Relaxed structures: P63/mmc CuS(0001) on P63/mmc BN(0001)

4 cells of CuS(0001) on 9 of BN(0001), with [1-210] along [11-20]; the film is strained by +0.0% and +0.0% in the plane and +0.1% along its normal. The learned potential PET-MAD placed the film on the substrate, for up to three pairs of terminations. DFT then relaxed up to 6 Å on each side of the interface, with the rest of the substrate held and the rest of the film rigid, and the same atoms of each slab alone.

The interface (54 B, 24 Cu, 54 N and 24 S atoms), relaxed in r2SCAN+rVV10:
156
Lattice="7.5069 0 0 -3.7534 6.5011 0 0 0 48" pbc="T T F"
N 1.268 0.723 7.429
N 3.77 0.723 7.429
N 6.272 0.723 7.429
B 0.017 1.445 7.43
B 2.519 1.445 7.43
B 5.021 1.445 7.43
N 0.016 2.89 7.429
N 2.519 2.89 7.429
N 5.021 2.89 7.429
B -1.234 3.612 7.43
B 1.268 3.612 7.43
B 3.77 3.612 7.43
N -1.235 5.057 7.429
N 1.268 5.057 7.429
N 3.77 5.057 7.429
B -2.486 5.779 7.43
B 0.017 5.779 7.43
B 2.519 5.779 7.43
B 1.242 0.713 10.752
B 3.744 0.713 10.752
B 6.246 0.713 10.752
N -0.01 1.436 10.752
N 2.493 1.436 10.752
N 4.995 1.436 10.752
B -0.01 2.88 10.752
B 2.493 2.88 10.752
B 4.995 2.88 10.752
N -1.261 3.603 10.752
N 1.241 3.603 10.752
N 3.744 3.603 10.752
B -1.261 5.047 10.752
B 1.242 5.047 10.752
B 3.744 5.047 10.752
N -2.512 5.77 10.752
N -0.01 5.77 10.752
N 2.492 5.77 10.752
N 1.251 0.722 14.121
N 3.753 0.722 14.121
N 6.256 0.722 14.121
B 0 1.445 14.121
B 2.502 1.445 14.121
B 5.005 1.445 14.121
N 0 2.889 14.121
N 2.502 2.889 14.121
N 5.005 2.889 14.121
B -1.251 3.612 14.121
B 1.251 3.612 14.121
B 3.753 3.612 14.121
N -1.251 5.056 14.121
N 1.251 5.056 14.121
N 3.753 5.056 14.121
B -2.502 5.779 14.121
B 0 5.779 14.121
B 2.502 5.779 14.121
B 1.251 0.722 17.357
B 3.753 0.722 17.357
B 6.256 0.722 17.357
N 0 1.445 17.357
N 2.502 1.445 17.357
N 5.005 1.445 17.357
B 0 2.889 17.357
B 2.502 2.889 17.357
B 5.005 2.889 17.357
N -1.251 3.612 17.357
N 1.251 3.612 17.357
N 3.753 3.612 17.357
B -1.251 5.056 17.357
B 1.251 5.056 17.357
B 3.753 5.056 17.357
N -2.502 5.779 17.357
N 0 5.779 17.357
N 2.502 5.779 17.357
N 1.257 0.731 20.689
N 3.759 0.731 20.689
N 6.262 0.732 20.688
B 0.006 1.454 20.689
B 2.508 1.454 20.688
B 5.01 1.454 20.688
N 0.006 2.899 20.688
N 2.508 2.898 20.689
N 5.01 2.899 20.688
B -1.245 3.621 20.688
B 1.257 3.621 20.689
B 3.759 3.621 20.689
N -1.246 5.065 20.688
N 1.257 5.066 20.688
N 3.759 5.066 20.688
B -2.497 5.788 20.689
B 0.005 5.788 20.689
B 2.508 5.788 20.689
B 1.242 0.741 24.002
B 3.749 0.741 24.001
B 6.249 0.741 23.978
N -0.006 1.464 23.98
N 2.496 1.465 24.027
N 4.998 1.464 23.98
B -0.007 2.91 23.982
B 2.495 2.912 24
B 4.999 2.909 23.982
N -1.258 3.631 23.971
N 1.244 3.631 23.979
N 3.747 3.631 23.979
B -1.258 5.075 23.983
B 1.245 5.077 23.978
B 3.746 5.076 23.979
N -2.509 5.798 23.981
N -0.007 5.798 23.981
N 2.496 5.798 23.962
Cu 2.498 1.494 26.925
Cu 6.252 1.495 27.015
Cu 0.62 4.745 27.016
Cu 4.376 4.744 27.015
S 0.626 2.576 27.266
S 4.37 2.575 27.266
S -1.256 5.834 27.268
S 2.498 5.829 27.252
S 0.623 2.577 29.423
S 4.37 2.577 29.422
S -1.257 5.834 29.424
S 2.497 5.83 29.414
Cu 0.615 0.414 30.141
Cu 4.371 0.413 30.141
Cu -1.261 3.664 30.137
Cu 2.493 3.666 30.141
S 0.631 0.409 32.431
S 4.385 0.409 32.431
Cu 2.508 1.493 32.431
Cu 6.262 1.493 32.431
S -1.245 3.66 32.431
S 2.508 3.66 32.431
Cu 0.631 4.744 32.431
Cu 4.385 4.744 32.431
Cu 0.631 0.409 34.756
Cu 4.385 0.409 34.756
Cu -1.245 3.66 34.756
Cu 2.508 3.66 34.756
S 0.631 2.576 35.452
S 4.385 2.576 35.452
S -1.245 5.827 35.452
S 2.508 5.827 35.452
S 0.635 2.576 37.548
S 4.389 2.576 37.548
S -1.241 5.827 37.548
S 2.512 5.827 37.548
Cu 2.512 1.494 38.29
Cu 6.266 1.494 38.29
Cu 0.636 4.745 38.29
Cu 4.389 4.745 38.29
Cu 0.633 0.402 40.581
Cu 4.386 0.402 40.581
S 2.51 1.485 40.566
S 6.263 1.485 40.566
Cu -1.244 3.653 40.581
Cu 2.509 3.653 40.581
S 0.633 4.736 40.566
S 4.386 4.736 40.566

The strained slab of P63/mmc CuS(0001) alone (24 Cu and 24 S atoms), relaxed in r2SCAN+rVV10:
48
Lattice="7.5069 0 0 -3.7534 6.5011 0 0 0 26.88" pbc="T T F"
Cu 2.51 1.513 6.665
Cu 6.264 1.513 6.667
Cu 0.634 4.764 6.667
Cu 4.388 4.763 6.666
S 0.634 2.597 6.867
S 4.387 2.597 6.868
S -1.243 5.848 6.867
S 2.511 5.848 6.869
S 0.634 2.6 9.04
S 4.388 2.601 9.041
S -1.242 5.851 9.04
S 2.511 5.851 9.041
Cu 0.631 0.436 9.77
Cu 4.383 0.436 9.77
Cu -1.246 3.687 9.77
Cu 2.507 3.686 9.77
S 0.666 0.406 12.056
S 4.419 0.406 12.056
Cu 2.542 1.489 12.056
Cu 6.296 1.489 12.056
S -1.211 3.656 12.056
S 2.542 3.656 12.056
Cu 0.666 4.74 12.056
Cu 4.419 4.74 12.056
Cu 0.666 0.406 14.381
Cu 4.419 0.406 14.381
Cu -1.211 3.656 14.381
Cu 2.542 3.656 14.381
S 0.665 2.573 15.077
S 4.419 2.573 15.077
S -1.211 5.823 15.077
S 2.542 5.823 15.077
S 0.67 2.572 17.174
S 4.423 2.572 17.174
S -1.207 5.823 17.174
S 2.546 5.823 17.174
Cu 2.547 1.491 17.916
Cu 6.3 1.491 17.916
Cu 0.67 4.741 17.916
Cu 4.423 4.741 17.916
Cu 0.667 0.399 20.207
Cu 4.42 0.399 20.207
S 2.544 1.482 20.192
S 6.297 1.482 20.192
Cu -1.21 3.649 20.207
Cu 2.544 3.649 20.207
S 0.667 4.732 20.192
S 4.421 4.732 20.192

The interface (54 B, 24 Cu, 54 N and 24 S atoms), relaxed in r2SCAN+rVV10:
156
Lattice="7.5069 0 0 -3.7534 6.5011 0 0 0 48" pbc="T T F"
N 1.268 0.723 7.298
N 3.77 0.723 7.298
N 6.272 0.723 7.298
B 0.017 1.445 7.298
B 2.519 1.445 7.298
B 5.021 1.445 7.298
N 0.016 2.89 7.298
N 2.519 2.89 7.298
N 5.021 2.89 7.298
B -1.234 3.612 7.298
B 1.268 3.612 7.298
B 3.77 3.612 7.298
N -1.235 5.057 7.298
N 1.268 5.057 7.298
N 3.77 5.057 7.298
B -2.486 5.779 7.298
B 0.017 5.779 7.298
B 2.519 5.779 7.298
B 1.242 0.713 10.621
B 3.744 0.713 10.621
B 6.246 0.713 10.621
N -0.01 1.436 10.621
N 2.493 1.436 10.621
N 4.995 1.436 10.621
B -0.01 2.88 10.621
B 2.493 2.88 10.621
B 4.995 2.88 10.621
N -1.261 3.603 10.621
N 1.241 3.603 10.621
N 3.744 3.603 10.621
B -1.261 5.047 10.621
B 1.242 5.047 10.621
B 3.744 5.047 10.621
N -2.512 5.77 10.621
N -0.01 5.77 10.621
N 2.492 5.77 10.621
N 1.251 0.722 13.989
N 3.753 0.722 13.989
N 6.256 0.722 13.989
B 0 1.445 13.989
B 2.502 1.445 13.989
B 5.005 1.445 13.989
N 0 2.889 13.989
N 2.502 2.889 13.989
N 5.005 2.889 13.989
B -1.251 3.612 13.989
B 1.251 3.612 13.989
B 3.753 3.612 13.989
N -1.251 5.056 13.989
N 1.251 5.056 13.989
N 3.753 5.056 13.989
B -2.502 5.779 13.989
B 0 5.779 13.989
B 2.502 5.779 13.989
B 1.251 0.722 17.225
B 3.753 0.722 17.225
B 6.256 0.722 17.225
N 0 1.445 17.225
N 2.502 1.445 17.225
N 5.005 1.445 17.225
B 0 2.889 17.225
B 2.502 2.889 17.225
B 5.005 2.889 17.225
N -1.251 3.612 17.225
N 1.251 3.612 17.225
N 3.753 3.612 17.225
B -1.251 5.056 17.225
B 1.251 5.056 17.225
B 3.753 5.056 17.225
N -2.502 5.779 17.225
N 0 5.779 17.225
N 2.502 5.779 17.225
N 1.255 0.724 20.54
N 3.757 0.724 20.538
N 6.26 0.724 20.54
B 0.004 1.447 20.54
B 2.506 1.447 20.54
B 5.008 1.446 20.539
N 0.004 2.892 20.54
N 2.506 2.891 20.54
N 5.008 2.891 20.54
B -1.248 3.613 20.54
B 1.255 3.614 20.54
B 3.757 3.613 20.539
N -1.248 5.058 20.538
N 1.255 5.059 20.538
N 3.757 5.058 20.54
B -2.498 5.781 20.54
B 0.004 5.78 20.539
B 2.506 5.781 20.54
B 1.248 0.724 23.839
B 3.751 0.723 23.819
B 6.253 0.724 23.835
N -0.003 1.446 23.846
N 2.5 1.446 23.835
N 5.002 1.446 23.833
B -0.003 2.891 23.835
B 2.497 2.89 23.846
B 5.003 2.89 23.85
N -1.254 3.614 23.835
N 1.248 3.614 23.827
B -1.253 5.059 23.822
B 1.248 5.059 23.814
B 3.75 5.06 23.847
N -2.505 5.781 23.837
N -0.003 5.78 23.794
N 2.499 5.781 23.828
N 3.75 3.614 23.866
Cu 3.634 3.649 27.095
Cu 1.754 0.399 27.153
Cu 5.51 0.399 27.163
S 1.756 2.567 27.235
S 5.508 2.568 27.239
Cu -0.12 3.649 27.159
S -0.123 5.818 27.231
S 3.631 5.815 27.236
Cu 1.751 2.568 29.499
Cu 5.505 2.569 29.502
Cu -0.125 5.819 29.497
Cu 3.628 5.819 29.5
S -0.126 1.485 30.259
S 3.627 1.485 30.258
S -2.003 4.736 30.258
S 1.751 4.736 30.258
S -0.122 1.484 32.352
S 3.631 1.484 32.352
S -1.999 4.735 32.352
S 1.754 4.735 32.352
Cu 1.754 0.401 33.048
Cu 5.508 0.401 33.048
Cu -0.122 3.651 33.048
Cu 3.631 3.651 33.048
S 1.754 0.401 35.373
S 5.508 0.401 35.373
Cu 1.754 2.568 35.373
Cu 5.508 2.568 35.373
S -0.122 3.651 35.373
S 3.631 3.651 35.373
Cu -0.122 5.818 35.373
Cu 3.631 5.818 35.373
Cu 1.742 0.38 37.681
Cu 5.495 0.38 37.681
Cu -0.135 3.631 37.681
Cu 3.619 3.631 37.681
S -0.135 1.465 38.369
S 3.619 1.465 38.369
S -2.011 4.715 38.369
S 1.742 4.715 38.369
S -0.123 1.457 40.555
S 3.631 1.457 40.555
S -1.999 4.708 40.555
S 1.754 4.708 40.555
Cu 1.752 2.54 40.755
Cu 5.506 2.54 40.755
Cu -0.124 5.791 40.755
Cu 3.629 5.791 40.755

The strained slab of P63/mmc CuS(0001) alone (24 Cu and 24 S atoms), relaxed in r2SCAN+rVV10:
48
Lattice="7.5069 0 0 -3.7534 6.5011 0 0 0 26.88" pbc="T T F"
Cu 1.758 0.4 6.691
Cu 5.511 0.4 6.691
S 1.756 2.567 6.669
S 5.51 2.567 6.669
Cu -0.119 3.65 6.691
Cu 3.634 3.65 6.691
S -0.121 5.818 6.669
S 3.633 5.818 6.669
Cu 1.754 2.569 8.942
Cu 5.507 2.569 8.942
Cu -0.123 5.82 8.942
Cu 3.63 5.82 8.942
S -0.124 1.487 9.712
S 3.629 1.487 9.712
S -2.001 4.737 9.712
S 1.752 4.737 9.712
S -0.121 1.486 11.805
S 3.632 1.486 11.805
S -1.998 4.737 11.805
S 1.755 4.737 11.805
Cu 1.755 0.403 12.501
Cu 5.509 0.403 12.501
Cu -0.121 3.654 12.501
Cu 3.632 3.654 12.501
S 1.755 0.403 14.826
S 5.509 0.403 14.826
Cu 1.755 2.57 14.826
Cu 5.509 2.57 14.826
S -0.121 3.654 14.826
S 3.632 3.654 14.826
Cu -0.121 5.821 14.826
Cu 3.632 5.821 14.826
Cu 1.743 0.382 17.134
Cu 5.496 0.382 17.134
Cu -0.134 3.633 17.134
Cu 3.62 3.633 17.134
S -0.134 1.467 17.822
S 3.62 1.467 17.822
S -2.01 4.718 17.822
S 1.743 4.718 17.822
S -0.122 1.459 20.009
S 3.632 1.459 20.009
S -1.998 4.71 20.009
S 1.755 4.71 20.009
Cu 1.754 2.542 20.208
Cu 5.507 2.542 20.208
Cu -0.123 5.793 20.208
Cu 3.63 5.793 20.208
